Relaxed structures: amorphous Ti52Zr25Hf23 oxide

A learned potential made each cell by melting and quenching, and DFT then relaxed it at 0 K.

A cell of the glass, with its volume free (Hf8O66Ti17Zr8), relaxed in r2SCAN+rVV10:
99
Lattice="10.4669 0 0 0 10.4669 0 0 0 10.4669" pbc="T T T"
O 8.896 10.087 0.068
O 1.168 0.828 0.334
Ti 3.241 9.983 0.41
Hf 7.398 1.109 0.454
O 3.711 1.421 0.584
Ti 1.967 2.652 0.604
O 0.341 3.345 0.613
O 2.087 8.59 0.564
O 7.833 3.029 0.749
O 8.878 5.463 0.71
O 7.263 8.105 0.684
O 6.351 5.681 0.792
O 4.843 9.157 0.784
O 3.287 4.25 0.962
O 4.193 6.632 1.148
O 10.185 7.912 1.183
O 1.354 6.319 1.378
Ti 5.654 7.792 1.634
Ti 8.726 8.944 1.632
Ti 7.326 4.42 1.819
O 7.919 0.041 2.144
O 5.861 1.327 2.062
Hf 2.925 5.662 2.443
O 2.199 2.474 2.503
Zr 9.993 5.894 2.452
Hf 1.386 8.525 2.459
O 2.794 10.11 2.481
Zr 3.885 1.297 2.735
O 10.349 9.807 2.848
O 5.928 4.197 2.978
O 8.389 7.408 2.983
O 6.097 8.889 3.127
O 8.578 4.558 3.179
O 1.13 4.746 3.31
O 2.988 7.59 3.36
O 5.394 6.695 3.744
Hf 6.77 0.593 3.752
O 8.441 1.842 3.819
O 0.406 7.199 3.877
O 3.495 4.688 4.15
Ti 1.909 3.343 4.266
O 4.766 0.073 4.409
Zr 9.917 0.507 4.403
O 3.475 2.19 4.539
Ti 5.295 5.064 4.498
Hf 4.415 8.485 4.512
O 0.349 2.405 4.597
Ti 7.667 7.993 4.591
O 8.194 9.759 4.7
O 6.194 2.251 4.841
Zr 8.314 3.451 5.166
O 6.795 4.832 5.614
O 9.682 4.93 5.557
Ti 0.175 6.507 5.619
O 0.972 0.168 5.719
O 6.109 8.311 5.733
Ti 4.69 1.614 5.824
O 8.734 7.382 5.879
O 3.352 8.396 6.191
O 9.152 1.634 6.287
O 1.973 3.192 6.273
O 4.657 5.767 6.515
O 1.619 5.853 6.473
Ti 0.561 2.019 6.644
O 6.298 0.497 6.732
O 0.384 8.166 6.668
O 3.57 0.711 6.997
O 4.753 2.954 7.152
O 7.422 3.017 7.168
Ti 6.409 9.133 7.376
Zr 2.01 9.596 7.37
Hf 6.038 4.531 7.62
Ti 7.733 1.32 7.668
Ti 9.301 8.349 7.697
O 8.42 9.972 7.705
Ti 3.999 7.043 7.754
O 0.021 3.357 7.905
Hf 1.815 4.462 7.916
O 7.445 7.753 8.039
O 0.913 0.925 8.075
O 4.976 8.604 8.215
O 2.39 7.765 8.462
O 7.848 4.851 8.75
Zr 4.192 1.718 8.841
O 3.298 5.527 8.906
O 5.596 6.208 8.9
O 0.367 9.178 8.935
O 3.156 10.306 9.129
O 2.546 2.887 9.195
O 9.459 7.197 9.154
O 6.251 1.002 9.28
O 8.89 1.76 9.302
O 0.602 5.304 9.299
O 5.28 3.644 9.5
Ti 10.388 0.395 9.608
Zr 9.453 3.879 9.649
Hf 7.556 6.577 9.731
Zr 0.942 7.238 9.89
Ti 4.55 5.125 10.299

A cell of the glass, with its volume free (Hf7O66Ti17Zr9), relaxed in r2SCAN+rVV10:
99
Lattice="10.514 0 0 0 10.514 0 0 0 10.514" pbc="T T T"
Ti 2.453 1.298 0.19
Zr 5.998 3.522 0.23
Ti 7.308 0.639 0.298
O 9.824 4.22 0.261
O 3.428 2.905 0.443
Ti 7.849 8.029 0.702
O 0.856 6.739 0.836
O 0.822 1.53 0.92
Hf 10.229 10.351 0.958
Ti 8.661 5.223 1.152
Zr 2.879 6.165 1.19
O 6.466 9.533 1.228
O 5.976 1.597 1.297
O 8.667 1.076 1.627
O 7.19 6.628 1.704
O 9.31 8.554 1.699
O 4.072 9.002 1.83
O 3.191 1.02 1.938
O 7.53 3.91 1.961
O 5.054 4.07 2.077
Ti 3.651 2.89 2.32
Hf 4.981 0.168 2.414
O 4.535 6.486 2.37
Ti 0.285 7.529 2.542
O 0.789 9.549 2.533
O 9.587 6.05 2.618
Ti 8.632 2.442 2.914
O 2.298 3.845 2.938
O 2.114 7.153 2.878
O 9.916 3.61 3.041
Hf 6.166 5.477 3.15
O 4.649 1.92 3.747
Zr 3.897 7.892 3.778
O 10.082 1.266 3.851
O 5.187 9.71 4.13
Ti 1.021 10.357 4.146
O 2.131 1.315 4.313
Zr 0.898 2.974 4.268
O 5.99 7.189 4.403
O 10.329 7.573 4.417
O 7.734 2.155 4.539
O 7.865 4.966 4.48
Ti 9.49 5.855 4.66
O 2.429 9.256 4.672
O 5.413 4.595 4.872
O 3.516 6.134 4.939
O 0.507 4.87 5.127
O 7.866 9.786 5.095
Ti 3.761 1.949 5.358
Ti 6.325 9.041 5.485
O 10.444 9.946 5.605
Zr 8.983 0.947 5.821
O 2.59 3.32 5.809
Zr 6.814 3.529 5.866
O 4.357 8.188 5.991
O 0.19 2.192 6.175
Hf 2.203 5.421 6.2
Zr 5.247 6.261 6.221
O 9.136 6.513 6.336
O 1.744 7.359 6.402
O 3.452 0.479 6.496
O 5.228 2.289 6.476
Hf 10.4 8.154 6.638
Ti 2.894 9.147 6.551
O 6.691 7.724 6.977
O 6.039 10.207 6.957
O 8.189 2.739 7.166
O 6.697 5.117 7.193
O 3.837 5.334 7.538
O 8.605 0.201 7.625
O 1.34 9.495 7.615
Ti 1.117 2.637 7.728
O 1.4 4.447 7.956
O 8.903 8.242 8.075
Zr 4.676 0.923 8.177
Ti 7.461 9.489 8.165
O 9.375 5.011 8.307
Hf 7.878 6.44 8.3
O 3.698 9.056 8.362
O 2.573 1.928 8.671
O 0.737 7.294 8.667
O 10.289 2.412 8.866
Ti 8.697 3.346 8.856
O 5.023 2.845 9.012
Ti 3.595 4.22 9.14
Ti 1.918 8.605 9.177
O 6.209 10.48 9.328
Hf 0.369 5.583 9.648
O 6.657 7.892 9.603
O 7.574 2.231 9.909
O 7.388 4.746 9.868
O 3.979 0.221 10.161
O 4.662 5.128 10.203
O 8.59 9.874 10.203
O 2.166 4.878 10.254
O 8.924 6.697 10.294
O 3.239 7.577 10.29
Zr 4.837 8.883 10.337
O 1.297 9.866 10.286

A cell of the glass, with its volume free (Hf8O68Ti18Zr8), relaxed in r2SCAN+rVV10:
102
Lattice="10.5985 0 0 0 10.5985 0 0 0 10.5985" pbc="T T T"
O 8.84 0.109 0.01
O 9.169 7.067 0.125
Hf 10.221 1.61 0.206
Hf 2.377 3.611 0.326
O 5.874 0.788 0.508
O 7.832 4.862 0.586
O 7.252 8.896 0.678
O 3.796 4.916 0.82
Ti 3.637 6.872 0.892
Hf 9.363 8.974 1.007
O 4.465 8.534 1.116
O 0.411 10.382 1.091
Hf 5.786 4.412 1.25
O 0.551 4.801 1.312
O 1.389 2.191 1.46
Ti 9.535 5.746 1.454
O 3.526 0.439 1.622
O 5.513 6.365 1.811
O 9.52 2.361 1.995
Ti 6.11 8.38 1.972
Ti 1.783 0.208 2.221
Ti 5.417 1.095 2.344
O 4.708 2.944 2.303
O 2.623 6.651 2.438
O 10.233 7.321 2.44
Ti 0.269 3.42 2.645
O 8.905 9.715 2.808
O 9.216 4.709 2.908
O 7.536 7.268 2.918
O 7.027 1.76 2.986
O 6.811 4.392 3.014
O 6.109 9.974 2.96
O 1.852 9.175 3.102
Ti 1.364 7.337 3.439
O 2.095 3.83 3.609
Ti 8.228 3.099 3.713
Ti 6.218 6.064 3.714
O 1.25 0.896 3.826
Ti 7.774 10.505 4.015
O 4.357 1.189 4.118
O 5.104 7.663 4.061
Zr 3.985 3.151 4.334
O 10.208 3.224 4.401
Zr 8.909 7.517 4.513
O 0.364 6.03 4.68
O 8.685 1.348 4.813
O 5.005 4.872 4.774
O 0.188 8.573 4.84
Ti 1.322 10.055 4.936
O 2.484 7.289 5.051
O 7.308 6.194 5.2
O 8.03 9.088 5.162
O 7.591 3.576 5.373
Zr 1.071 4.139 5.376
O 3.058 9.794 5.444
O 6.497 0.421 5.509
Ti 4.139 7.97 5.513
O 2.538 2.706 5.901
Zr 4.593 0.476 6.091
O 5.216 2.543 6.233
O 0.652 0.666 6.371
Zr 7.517 1.769 6.52
Hf 6.269 4.919 6.504
Zr 0.899 7.206 6.486
O 9.414 7.137 6.613
O 4.824 6.657 6.72
O 5.124 9.137 6.685
O 1.769 5.331 6.92
O 0.396 3.26 7.239
Ti 1.634 1.776 7.337
O 0.853 9.076 7.306
O 4.53 4.486 7.679
O 8.61 0.458 7.774
O 3.425 1.16 7.795
O 7.015 3.47 7.802
O 2.704 7.61 7.796
O 7.065 6.18 8.057
Ti 10.258 10.313 8.05
O 6.119 1.053 8.192
Ti 3.437 5.908 8.196
Zr 5.751 7.885 8.219
Hf 4.952 2.696 8.437
Ti 0.546 4.626 8.544
O 0.405 6.625 8.553
Hf 8.925 7.029 8.599
O 7.619 8.671 8.621
O 9.28 4.929 8.796
O 0.597 0.999 8.909
Ti 1.523 8.288 9.197
O 2.354 4.822 9.267
O 10.244 8.937 9.409
O 5.286 9.489 9.379
Ti 7.814 3.944 9.538
O 4.544 6.68 9.47
Hf 7.137 10.476 9.57
O 2.364 9.772 9.754
O 8.592 2.432 9.854
O 0.59 3.3 9.868
O 3.57 2.273 10.016
O 5.938 3.554 10.039
Zr 3.964 0.147 10.25
O 2.098 7.269 10.575

A cell of the glass, with its volume free (Hf8O66Ti17Zr8), relaxed in r2SCAN+rVV10:
99
Lattice="10.4337 0 0 0 10.4337 0 0 0 10.4337" pbc="T T T"
O 8.587 9.249 0.134
O 7.698 1.846 0.265
O 3.418 5.025 0.281
O 2.945 9.684 0.274
O 5.737 3.832 0.382
Ti 8.932 5.733 0.381
O 2.647 7.223 0.43
Zr 0.957 8.333 0.508
O 1.933 1.634 1.128
Zr 3.214 3.178 1.267
O 9.653 0.813 1.409
O 8.357 4.342 1.421
O 5.901 6.159 1.52
O 4.61 1.582 1.689
O 8.836 7.109 1.804
Zr 4.63 9.773 1.762
O 6.677 8.968 1.873
Ti 8.631 9.645 2.008
Ti 2.869 6.176 2.089
Hf 8.583 2.407 2.214
Ti 6.193 4.416 2.162
O 1.778 4.705 2.217
O 0.09 9.26 2.276
O 0.163 2.763 2.529
O 1.431 7.386 2.462
Zr 1.047 0.775 2.721
O 4.439 4.078 2.713
O 4.107 7.902 2.66
O 6.692 2.764 2.934
Hf 7.07 7.199 2.865
O 2.683 9.91 3.027
O 7.946 0.543 3.108
Ti 0.332 4.224 3.642
O 7.093 5.328 3.583
Ti 10.291 7.658 3.579
O 5.425 0.181 3.654
O 2.811 2.146 3.704
Hf 4.906 2.183 3.796
O 8.581 8.606 3.761
O 10.077 5.933 3.902
Ti 2.835 8.329 4
O 8.971 3.52 4.113
O 2.882 6.282 4.087
O 0.2 0.891 4.485
O 6.336 8.138 4.548
Ti 7.007 9.933 4.487
O 1.487 3.994 4.991
O 0.967 8.166 4.982
O 5.548 3.838 5.055
Ti 7.63 4.277 5.188
O 3.836 8.654 5.512
Ti 2.431 2.227 5.588
O 8.324 0.273 5.68
Ti 2.822 5.366 5.736
O 2.414 0.363 5.799
O 4.39 1.7 5.805
O 7.15 5.952 5.997
O 6.033 10.232 6.141
Ti 10.129 0.727 6.211
O 4.473 5.921 6.174
O 7.1 2.724 6.255
Zr 5.592 7.51 6.339
O 3.343 3.668 6.619
O 9.004 4.417 6.626
Ti 3.996 10.32 6.566
O 0.877 2.167 6.737
Ti 5.27 3.481 6.844
O 1.804 6.285 6.904
Ti 0.699 7.932 7.001
Ti 7.211 1.058 7.073
O 0.147 9.704 7.116
O 9.69 7.099 7.472
O 9.017 1.642 7.689
Hf 8.05 5.874 7.814
O 6.989 7.689 7.838
O 4.81 8.853 7.824
Hf 10.212 3.422 8.003
O 5.723 1.947 8.094
O 6.061 4.741 8.166
O 3.111 10.422 8.237
O 1.431 4.228 8.643
O 3.909 6.54 8.643
O 7.494 10.395 8.585
O 1.737 8.036 8.7
O 9.074 4.655 9.213
Hf 2.056 5.95 9.196
Ti 3.615 8.552 9.198
O 0.284 2.048 9.474
Hf 2.044 0.978 9.646
Zr 6.821 8.756 9.609
Zr 9.174 0.702 9.699
O 3.623 2.343 9.825
Zr 5.318 5.732 9.892
O 7.483 6.509 9.895
O 0.519 10.028 9.914
Hf 5.688 1.874 10.113
O 0.216 6.49 10.321
O 5.084 7.894 10.282
O 5.541 10.324 10.37

A cell of the glass, with its volume free (Hf7O66Ti17Zr9), relaxed in r2SCAN+rVV10:
99
Lattice="10.5529 0 0 0 10.5529 0 0 0 10.5529" pbc="T T T"
O 6.801 4.41 0.01
Zr 8.074 8.563 0.36
O 4.08 3.367 0.495
O 5.901 8.924 0.474
Ti 9.349 0.881 0.583
Ti 0.998 7.286 0.574
O 0.573 0.011 0.672
Ti 8.409 4.01 0.949
O 2.949 7.137 0.86
O 5.688 1.204 1.009
O 9.842 7.956 1.181
Ti 4.721 10.313 1.17
Hf 4.103 5.35 1.314
O 8.623 5.681 1.427
O 9.762 2.578 1.457
O 3.168 0.9 1.571
O 8.318 10.325 1.62
O 5.427 6.625 2.026
Ti 1.469 0.36 2.241
O 2.446 4.419 2.214
Ti 3.426 2.67 2.268
O 7.477 3.328 2.305
O 0.836 6.617 2.464
O 7.619 8.116 2.589
O 4.856 3.953 2.748
O 1.623 2.184 2.924
O 4.747 9.404 2.869
Zr 9.417 6.704 2.975
O 10.273 0.589 3.177
Ti 10.309 2.572 3.215
O 10.305 4.459 3.225
Ti 5.885 7.854 3.211
O 6.774 0.736 3.331
O 1.864 9.728 3.543
Ti 8.053 10.005 3.53
Ti 1.546 5.239 3.601
O 4.384 1.763 3.692
Hf 6.255 2.78 3.699
O 2.981 6.403 3.847
O 8.066 5.461 4.286
O 9.51 8.507 4.285
Hf 5.05 0.089 4.629
O 9.124 2.707 4.661
O 6.622 9.233 4.683
O 5.694 6.89 4.809
O 10.389 6.265 4.922
Zr 0.4 10.128 5.002
O 8.835 0.141 5.108
Ti 2.964 7.65 5.135
O 1.269 4.072 5.2
O 6.012 3.93 5.402
O 6.427 1.441 5.522
Zr 9.694 4.404 5.512
Ti 6.859 5.567 5.593
O 4.256 8.948 5.562
O 1.18 1.205 5.706
O 1.331 8.234 5.673
Ti 9.662 7.667 6.035
O 7.905 7.395 6.308
O 4.155 0.891 6.4
Ti 7.927 0.69 6.61
O 3 6.565 6.552
Hf 6.026 8.263 6.584
O 3.648 3.59 6.74
Hf 5.391 2.523 6.941
Zr 1.785 2.737 6.863
O 8.099 4.917 6.909
O 10.139 9.132 7.036
O 5.765 6.272 7.319
O 6.997 9.907 7.267
O 10.377 3.509 7.389
O 9.536 0.968 7.533
O 7.425 2.298 7.643
O 0.074 6.439 7.567
O 2.044 9.495 7.749
Ti 1.575 7.734 7.784
Zr 3.831 5.287 8.022
Zr 3.685 0.054 8.237
O 4.809 8.745 8.195
O 2.029 1.312 8.364
O 5.529 3.984 8.438
O 1.973 4.392 8.446
Ti 9.042 2.496 8.621
Ti 0.259 5.019 8.727
O 5.056 1.483 8.755
Zr 7.14 5.435 8.787
Zr 0.319 10.374 8.776
O 2.843 7.003 8.854
O 9.071 4.362 9.389
O 7.518 7.215 9.493
O 0.754 8.338 9.5
O 10.35 1.719 9.639
O 9.013 9.98 9.793
O 4.781 5.881 9.923
Hf 4.411 7.901 9.998
O 7.942 2.082 10.237
Hf 5.826 2.652 10.196
O 3.603 9.797 10.258
O 0.609 5.729 10.37

A cell of the glass, with its volume free (Hf8O68Ti18Zr8), relaxed in r2SCAN+rVV10:
102
Lattice="10.6238 0 0 0 10.6238 0 0 0 10.6238" pbc="T T T"
O 1.593 0.514 0.107
O 6.521 4.48 0.235
Ti 1.668 9.179 0.321
O 10.442 9.015 0.353
O 3.687 5.123 0.614
Ti 5.395 5.981 0.584
O 9.527 3.567 0.797
Hf 5.382 8.969 0.898
O 3.464 9.752 0.926
O 7.015 10.145 0.867
Zr 10.574 1.604 0.967
O 1.21 5.114 1.131
O 6.714 7.363 1.098
O 4.478 1.806 1.295
Ti 2.958 0.893 1.383
Hf 7.604 3.116 1.362
Ti 2.606 6.615 1.393
O 1.958 2.727 1.567
O 8.624 1.315 1.724
Ti 10.069 5.059 1.847
O 4.289 7.263 1.928
O 9.53 6.793 1.969
O 1.596 8.076 1.996
O 0.763 10.54 2.34
O 5.949 5.391 2.519
Zr 7.4 0.064 2.834
O 6.521 2.217 2.841
O 8.403 4.503 2.821
Hf 7.603 6.653 2.841
Hf 10.426 8.671 2.836
O 5.407 10.058 2.933
Ti 2.049 4.007 2.979
O 8.408 8.928 2.981
O 10.552 2.16 3.11
Ti 4.717 2.15 3.187
O 2.559 5.831 3.167
O 3.083 0.912 3.264
O 3.992 3.777 3.402
O 0.253 4.658 3.421
Hf 4.595 6.16 3.836
O 6.109 7.579 3.904
Hf 1.064 0.875 4.208
Zr 9.514 3.292 4.449
O 0.354 7.347 4.375
O 3.48 8.119 4.494
O 10.454 9.913 4.557
O 1.812 3.198 4.695
O 7.8 0.713 4.776
O 8.259 6.617 4.778
Hf 4.374 9.958 4.757
O 4.99 1.373 4.969
Ti 1.997 7.221 5.199
O 2.436 0.074 5.536
O 7.737 3.23 5.453
O 3.269 5.748 5.488
O 5.735 5.883 5.638
O 6.052 9.39 5.641
O 10.293 1.649 5.744
Ti 6.826 7.673 5.698
O 9.848 4.617 5.886
Hf 9.096 10.407 6.012
Ti 2.037 4.318 6.184
Zr 6.527 1.771 6.277
Zr 9.758 6.744 6.282
O 8.555 8.508 6.279
O 1.477 8.331 6.548
O 1.157 5.97 6.604
O 3.759 3.935 6.959
Ti 8.315 4.223 7.08
Ti 4.652 5.739 7.164
O 3.936 9.568 7.226
Ti 2.176 9.922 7.253
O 1.464 3.108 7.354
O 8.297 5.965 7.435
O 7.745 0.663 7.465
O 5.983 7.476 7.47
O 6.639 3.458 7.582
O 10.451 10.343 7.588
O 4.973 1.671 7.829
O 3.469 7.05 7.829
Ti 3.268 2.287 7.902
O 2.079 0.925 8.158
Zr 0.02 1.795 8.218
O 9.275 3.206 8.174
O 10.427 7.442 8.329
Ti 1.654 7.02 8.492
Ti 4.865 8.422 8.454
O 5.193 5.261 8.845
O 1.687 9.084 8.992
O 1.743 5.231 9.064
O 8.32 9.041 9.127
Ti 10.044 9.135 9.125
Zr 5.629 3.348 9.31
O 5.584 9.824 9.482
Zr 7.449 0.186 9.589
O 3.536 2.995 9.554
O 9.595 0.757 9.819
O 0.787 2.777 9.915
O 4.81 7.522 10.112
O 6.967 2.098 10.24
Ti 2.053 4.041 10.343
O 2.104 7.3 10.361
